Relaxed structures from a DFT study of Y in place of Hf at the 180° domain wall on (010) in polar orthorhombic (Pca21) Hf0.5Zr0.5O2

They can include metastable forms and reference structures, such as a clean host or a free molecule. Learned potentials proposed many of the starting structures, and made any amorphous part.

The defect with the wall at one place (Hf27O112YZr28, charge -1), relaxed in r2SCAN+rVV10:
168
Lattice="5.0629 5.2509 0 -5.0629 5.2509 0 0.001 0.0001 35.2089" pbc="T T T"
O -1.214 1.372 0.224
O -3.762 6.503 0.227
O 1.301 6.503 0.227
O -1.214 6.623 0.224
Hf 0.08 2.802 1.153
Zr -2.453 5.073 1.158
Zr 2.61 5.073 1.158
Hf 0.08 8.053 1.153
O -3.104 3.268 2.104
O 1.959 3.268 2.104
O -0.563 4.556 2.132
O -0.563 9.808 2.132
O -0.551 1.929 2.874
O -3.095 5.898 2.898
O 1.968 5.898 2.898
O -0.551 7.18 2.874
Zr -2.43 7.704 3.849
Zr 2.633 7.704 3.849
Hf 0.101 0.169 3.856
Hf 0.101 5.42 3.856
O -1.154 3.853 4.809
O -3.701 4.016 4.806
O 1.362 4.016 4.807
O -1.154 9.104 4.808
O -1.161 1.226 5.216
O -1.161 6.477 5.215
O -3.707 6.643 5.218
O 1.356 6.643 5.218
Hf 0.097 2.792 6.188
Zr -2.435 5.081 6.196
Zr 2.628 5.082 6.196
Hf 0.096 8.043 6.188
O -3.126 3.287 7.148
O 1.938 3.288 7.149
O -0.584 4.538 7.176
O -0.582 9.79 7.174
O -0.59 1.909 7.872
O -3.134 5.917 7.898
O 1.929 5.918 7.897
O -0.591 7.159 7.871
Hf 0.09 0.165 8.89
Hf 0.09 5.416 8.89
Zr -2.441 7.708 8.885
Zr 2.622 7.71 8.884
O -1.157 3.847 9.84
O -3.703 4.024 9.834
O 1.359 4.025 9.835
O -1.158 9.096 9.833
O -1.173 1.224 10.233
O 1.344 1.395 10.239
O -1.173 6.472 10.234
O 1.345 6.647 10.236
Hf 0.089 2.792 11.226
Zr -2.442 5.081 11.238
Zr 2.624 5.082 11.234
Hf 0.089 8.043 11.226
O -3.132 3.283 12.173
O 1.932 3.285 12.171
O -0.592 4.537 12.208
O -0.58 9.8 12.185
O -0.604 1.906 12.897
O -3.15 5.911 12.932
O 1.908 5.919 12.923
O -0.613 7.151 12.891
Hf 0.066 0.16 13.931
Hf 0.075 5.424 13.93
Zr -2.469 7.705 13.921
Zr 2.607 7.709 13.924
O -1.187 9.102 14.799
O -1.18 3.859 14.87
O -3.726 4.01 14.866
O 1.336 4.014 14.857
O 1.324 1.383 15.287
O -1.186 6.498 15.274
O 3.866 6.485 15.252
O 1.331 6.646 15.269
Hf 0.072 2.801 16.265
Zr -2.442 5.082 16.27
Zr 2.599 5.071 16.265
Hf 0.068 8.058 16.251
O -0.664 9.774 17.115
O 1.903 3.289 17.231
O -0.559 4.593 17.208
O -3.179 3.334 17.252
O -0.668 1.995 17.919
O 1.942 5.916 17.997
O -2.977 5.953 17.98
O -0.53 7.216 17.998
Y 0.097 0.137 18.945
Hf 0.086 5.423 18.961
Zr -2.431 7.71 18.974
Zr 2.612 7.705 18.979
O -1.149 3.883 19.917
O 1.349 4.016 19.934
O -3.66 3.942 20.011
O -1.199 9.05 20.023
O -1.206 1.314 20.431
O -1.145 6.468 20.352
O 1.341 6.601 20.36
O -3.66 6.668 20.398
Hf 0.096 2.795 21.293
Zr -2.426 5.076 21.305
Zr 2.635 5.079 21.307
Hf 0.111 8.03 21.312
O -3.093 3.272 22.317
O 1.955 3.293 22.302
O -0.555 4.552 22.301
O -0.536 9.811 22.306
O -0.526 1.946 23.075
O -3.08 5.887 23.087
O 1.975 5.892 23.084
O -0.554 7.18 23.057
Hf 0.103 0.177 24.004
Hf 0.099 5.424 24.004
Zr -2.442 7.697 23.995
Zr 2.636 7.694 24.007
O -3.736 3.881 24.971
O 1.324 3.883 24.969
O -1.188 3.993 24.967
O -1.191 9.241 24.962
O -1.157 1.241 25.423
O -1.158 6.496 25.415
O -3.705 6.627 25.415
O 1.355 6.623 25.411
Hf 0.057 2.8 26.319
Zr -2.473 5.074 26.321
Zr 2.591 5.071 26.321
Hf 0.056 8.051 26.315
O -1.822 3.269 27.292
O -4.365 4.553 27.322
O 0.699 4.552 27.323
O -1.822 8.52 27.292
O 0.675 1.933 28.066
O -1.844 5.893 28.091
O 3.218 5.892 28.092
O 0.675 7.184 28.064
Hf 0.025 0.17 29.021
Hf 0.025 5.422 29.021
Zr -2.506 7.701 29.013
Zr 2.557 7.7 29.012
O 1.289 3.859 29.993
O -1.228 4.008 29.989
O 3.835 4.008 29.989
O 1.288 9.109 29.993
O -1.238 1.384 30.413
O -3.784 6.482 30.411
O 1.279 6.483 30.411
O -1.238 6.636 30.414
Hf 0.025 2.795 31.348
Hf 0.025 8.046 31.348
Zr -2.506 5.077 31.354
Zr 2.556 5.077 31.354
O -1.845 3.272 32.312
O -4.39 4.554 32.337
O 0.673 4.554 32.337
O -1.845 8.523 32.312
O 0.679 1.934 33.082
O -1.843 5.891 33.11
O 3.22 5.891 33.11
O 0.68 7.184 33.082
Zr -2.491 7.698 34.046
Zr 2.572 7.698 34.046
Hf 0.039 0.177 34.052
Hf 0.039 5.427 34.052
O -1.183 3.878 34.985
O -3.73 3.997 34.987
O 1.333 3.997 34.987
O -1.183 9.129 34.985
